Relaxed structures: C2/c Bi2Ti4O11(20-1) on Fd-3m Si(111)

1 cell of Bi2Ti4O11(20-1) on 5 of Si(111), with [010] along [10-1]; the film is strained by +2.2% and +1.0% in the plane and −1.2% along its normal. The learned potential PET-MAD placed the film on the substrate, for up to three pairs of terminations. DFT then relaxed up to 6 Å on each side of the interface, with the rest of the substrate held and the rest of the film rigid, and the same atoms of each slab alone.

The interface (12 Bi, 5 H, 66 O, 80 Si and 24 Ti atoms), relaxed in r2SCAN+rVV10:
187
Lattice="3.8403 0 0 -1.9202 16.629 0 0 0 60.48" pbc="T T F"
H 0.012 0.006 7.209
H 1.932 3.332 7.209
H 0.012 6.657 7.209
H 1.932 9.983 7.209
H 0.012 13.309 7.209
Si 0.009 0.004 8.703
Si 1.929 3.33 8.703
Si 0.009 6.655 8.703
Si 1.929 9.981 8.703
Si 0.009 13.307 8.703
Si 1.928 1.111 9.459
Si 0.008 4.437 9.459
Si 1.928 7.763 9.459
Si 0.008 11.088 9.459
Si 1.928 14.414 9.459
Si 1.929 1.112 11.808
Si 0.009 4.438 11.808
Si 1.929 7.764 11.808
Si 0.009 11.09 11.808
Si 1.929 14.415 11.808
Si 0.01 2.22 12.587
Si 1.93 5.546 12.587
Si 0.01 8.872 12.587
Si 1.93 12.198 12.587
Si 0.01 15.523 12.587
Si 0 2.217 14.934
Si 1.92 5.543 14.934
Si 0 8.869 14.934
Si 1.92 12.195 14.934
Si 0 15.52 14.934
Si 0 0 15.718
Si 1.92 3.326 15.718
Si 0 6.652 15.718
Si 1.92 9.977 15.718
Si 0 13.303 15.718
Si 0 0 18.07
Si 1.92 3.326 18.07
Si 0 6.652 18.07
Si 1.92 9.977 18.07
Si 0 13.303 18.07
Si 1.92 1.109 18.854
Si 0 4.434 18.854
Si 1.92 7.76 18.854
Si 0 11.086 18.854
Si 1.92 14.412 18.854
Si 1.92 1.109 21.205
Si 0 4.434 21.205
Si 1.92 7.76 21.205
Si 0 11.086 21.205
Si 1.92 14.412 21.205
Si 0 2.217 21.989
Si 1.92 5.543 21.989
Si 0 8.869 21.989
Si 1.92 12.195 21.989
Si 0 15.52 21.989
Si 0 2.217 24.341
Si 1.92 5.543 24.341
Si 0 8.869 24.341
Si 1.92 12.195 24.341
Si 0 15.52 24.341
Si 0 0 25.125
Si 1.92 3.326 25.125
Si 0 6.652 25.125
Si 1.92 9.977 25.125
Si 0 13.303 25.125
Si 0 0.031 27.487
Si 1.86 3.301 27.463
Si -0.054 6.702 27.495
Si 1.93 9.94 27.493
Si 0.072 13.276 27.482
Si -0.074 4.458 28.143
Si 2.008 14.432 28.2
Si 1.911 1.112 28.334
Si 0.016 11.047 28.274
Si 1.86 7.757 28.384
Si -0.168 4.317 30.462
Si 2.137 14.422 30.531
Si 1.905 1.204 30.728
Si 0.024 10.889 30.66
Si 1.787 7.816 30.788
Si 1.959 12.128 31.102
Si 1.717 5.493 31.193
Si 0.276 15.573 31.384
Si -0.037 2.266 31.596
Si -0.144 8.811 31.802
O 1.599 5.039 32.847
O 0.685 15.491 33.001
Ti -0.368 4.943 33.48
Bi -1.2 13.081 33.587
O -0.392 6.513 34.217
O 0.733 12.057 34.18
O 1.434 8.443 34.673
Ti -0.678 8.358 34.844
Ti 0.88 16.11 34.757
O 3.219 3.897 34.864
O -1.042 15.741 34.964
O 2.878 1.205 35.163
O -1.106 12.928 35.869
O -0.602 9.906 36.061
Ti 3.013 2.679 36.278
Bi 0.635 11.735 36.341
O 0.905 14.882 36.283
O 1.087 2.612 36.64
Bi 1.483 5.956 36.705
O -0.741 7.46 36.706
Ti -1.02 14.823 36.739
O 3.049 4.535 37.43
O -0.938 16.368 37.716
Ti -0.825 9.137 37.882
O 2.995 1.708 38.037
O 1.145 8.917 38.136
O -0.687 13.736 38.238
Ti 1.051 1.513 38.288
O -0.786 10.953 38.474
O 1.167 6.11 38.818
O 1.06 3.152 39.453
Bi -0.442 4.797 39.545
Ti -0.796 12.471 39.544
O -0.808 8.039 39.593
O 1.137 12.436 39.941
Ti 1.125 8.004 39.991
Bi 0.773 15.676 39.99
O 1.189 0.691 40.081
O -0.838 14.365 40.714
O 1.118 9.523 40.995
Ti 1.183 2.327 41.259
O 1.019 6.824 41.421
O -0.78 11.513 41.364
O 3.06 2.135 41.479
Ti 1.183 11.321 41.583
O 1.118 4.124 41.848
O 1.084 15.91 42.127
O 1.19 12.957 42.761
O 1.137 1.212 42.901
Ti 1.125 5.645 42.851
Bi -1.146 14.6 42.853
O 3.032 5.609 43.248
Ti 3.045 1.177 43.299
Bi -0.442 8.851 43.296
O 1.059 10.495 43.389
O 1.167 7.538 44.023
O 3.052 2.697 44.302
Ti 1.067 12.132 44.567
O 1.109 4.686 44.671
O 1.231 16.626 44.728
O -0.811 11.938 44.787
Ti 2.986 4.494 44.89
O 1.131 13.928 45.156
O -0.754 9.087 45.434
O 2.98 6.13 46.068
Bi 1.479 7.775 46.16
O 1.112 11.016 46.209
Ti 1.125 15.449 46.159
Bi 0.773 2.025 46.605
Ti -0.795 10.981 46.607
O -0.783 15.413 46.557
O 3.11 3.668 46.696
O 3.002 0.713 47.33
O -0.799 12.541 47.578
Ti 3.137 5.273 47.891
O -0.904 9.817 47.994
O 1.134 14.505 48
O 1.137 5.141 48.19
Ti -0.708 14.263 48.201
O -0.795 7.112 48.38
O 1.057 2.261 48.7
Bi 2.71 1.041 49.445
Ti -0.778 8.606 49.373
O -0.798 16.005 49.401
O 3.053 4.3 49.598
O 1.13 8.558 49.753
Ti 1.127 4.291 50.088
Bi 1.431 11.898 50.069
O -0.758 13.448 50.056
O -0.736 10.443 50.57
O -0.795 7.679 51.141
Ti -0.92 15.193 51.079
O 1.224 2.855 51.241
O 1.119 5.677 51.211
O 1.181 14.93 51.333
Ti 1.147 7.541 51.363
O 1.215 0.167 52.042
O 1.207 11.702 52.162
Ti 1.14 1.808 52.721
O 1.092 8.757 52.716
Bi -0.418 10.367 52.665
O 3.227 1.973 53.24

The strained slab of C2/c Bi2Ti4O11(20-1) alone (12 Bi, 66 O and 24 Ti atoms), relaxed in r2SCAN+rVV10:
102
Lattice="3.8403 0 0 -1.9202 16.629 0 0 0 33.6" pbc="T T F"
O 0.894 4.849 6.628
Ti 2.996 5.01 7.151
Bi -1.22 13.073 7.198
O 1.116 14.667 7.153
O 1 11.752 7.726
O 2.903 6.633 7.864
O 1.029 8.526 8.527
Ti 1.066 15.9 8.499
O 2.912 3.963 8.62
O 3.011 1.144 8.673
O -0.835 15.763 8.713
Ti -0.707 8.268 8.793
O -0.897 13.011 9.29
Ti 3.002 2.53 9.792
O -0.859 10.004 9.817
Bi 0.77 11.569 9.814
O 1.081 14.89 10.105
O 1.078 2.536 10.278
Bi 1.437 5.781 10.429
O -0.835 7.453 10.469
Ti -0.852 14.839 10.489
O 3.077 4.558 11.166
O -0.838 16.339 11.484
O 2.995 1.679 11.676
Ti -0.895 9.184 11.678
O 1.076 8.942 11.871
O -0.717 13.632 11.87
Ti 1.024 1.546 11.975
O -0.829 10.917 12.286
O 1.131 6.108 12.54
O 1.025 3.15 13.175
Bi -0.477 4.795 13.267
O -0.843 8.037 13.316
Ti -0.831 12.469 13.266
Ti 1.09 8.002 13.713
O 1.102 12.434 13.664
Bi 0.738 15.674 13.712
O 1.154 0.689 13.803
O -0.873 14.363 14.437
O 1.083 9.521 14.717
Ti 1.148 2.325 14.981
O 0.984 6.822 15.143
O -0.815 11.511 15.087
O 3.025 2.133 15.201
Ti 1.148 11.319 15.306
O 1.083 4.122 15.57
O 1.049 15.909 15.849
O 1.154 12.955 16.483
O 1.102 1.21 16.623
Ti 1.09 5.643 16.573
Bi -1.181 14.598 16.575
Ti 3.01 1.175 17.021
O 2.997 5.607 16.971
Bi -0.477 8.849 17.018
O 1.024 10.493 17.111
O 1.131 7.536 17.745
O 3.017 2.695 18.024
Ti 1.032 12.13 18.29
O 1.074 4.684 18.393
O -0.846 11.937 18.509
O 1.196 16.625 18.45
Ti 2.951 4.492 18.613
O 1.096 13.926 18.878
O -0.789 9.085 19.156
O 2.945 6.128 19.79
Bi 1.443 7.773 19.883
O 1.077 11.014 19.931
Ti 1.089 15.447 19.881
Bi 0.738 2.023 20.327
Ti -0.83 10.979 20.329
O -0.818 15.411 20.279
O 3.074 3.666 20.419
O 2.967 0.712 21.052
O -0.834 12.539 21.3
Ti 3.102 5.271 21.613
O -0.939 9.815 21.716
O 1.099 14.504 21.723
O 1.102 5.139 21.912
Ti -0.743 14.261 21.923
O 3.01 7.11 22.102
O 1.022 2.259 22.423
Ti -0.813 8.604 23.095
O -0.834 16.003 23.124
Bi 2.675 1.039 23.167
O 3.017 4.298 23.32
O 1.095 8.556 23.475
Ti 1.092 4.289 23.81
Bi 1.396 11.896 23.792
O -0.794 13.446 23.778
O -0.771 10.441 24.293
Ti -0.955 15.191 24.801
O 1.084 5.675 24.933
O -0.83 7.677 24.863
O 1.188 2.853 24.963
Ti 1.112 7.539 25.086
O 1.145 14.928 25.055
O 1.18 0.165 25.764
O 1.172 11.7 25.884
Ti 1.105 1.806 26.443
O 1.057 8.755 26.438
Bi -0.453 10.365 26.387
O 3.192 1.971 26.962
